Relaxed crystal structures

NaYSn (P63/mmc), relaxed in PBE:
{"group": "P6_3/mmc", "cell": {"a": 5.417, "c": 6.4}, "sites": [["Na", "2a", 0, 0, 0], ["Y", "2c", "1/3", "2/3", 0.25], ["Sn", "2d", "1/3", "2/3", 0.75]]}

KYSn (Pnma), relaxed in PBE:
{"group": "Pnma", "cell": {"a": 9.267, "b": 5.258, "c": 8.84}, "sites": [["K", "4c", 0.011, 0.25, 0.1547], ["Y", "4c", 0.1414, 0.25, 0.5768], ["Sn", "4c", 0.3087, 0.25, 0.8867]]}

NaScSn (Pnma), relaxed in PBE:
{"group": "Pnma", "cell": {"a": 7.958, "b": 4.818, "c": 8.73}, "sites": [["Na", "4c", 0.0182, 0.25, 0.1755], ["Sc", "4c", 0.1498, 0.25, 0.5738], ["Sn", "4c", 0.2821, 0.25, 0.89]]}

SrYbSn (Pnma), relaxed in PBE:
{"group": "Pnma", "cell": {"a": 8.452, "b": 5.132, "c": 9.63}, "sites": [["Sr", "4c", 0.023, 0.25, 0.181], ["Yb", "4c", 0.1442, 0.25, 0.5683], ["Sn", "4c", 0.2654, 0.25, 0.8867]]}

RaCaSn (Pnma), relaxed in PBE:
{"group": "Pnma", "cell": {"a": 9.121, "b": 5.4, "c": 9.829}, "sites": [["Ra", "4c", 0.0225, 0.25, 0.1788], ["Ca", "4c", 0.1415, 0.25, 0.5702], ["Sn", "4c", 0.2815, 0.25, 0.8899]]}

LiYSn (Pnma), relaxed in PBE:
{"group": "Pnma", "cell": {"a": 7.372, "b": 4.66, "c": 8.13}, "sites": [["Y", "4c", 0.0029, 0.25, 0.2211], ["Li", "4c", 0.1846, 0.25, 0.5794], ["Sn", "4c", 0.2676, 0.25, 0.9109]]}
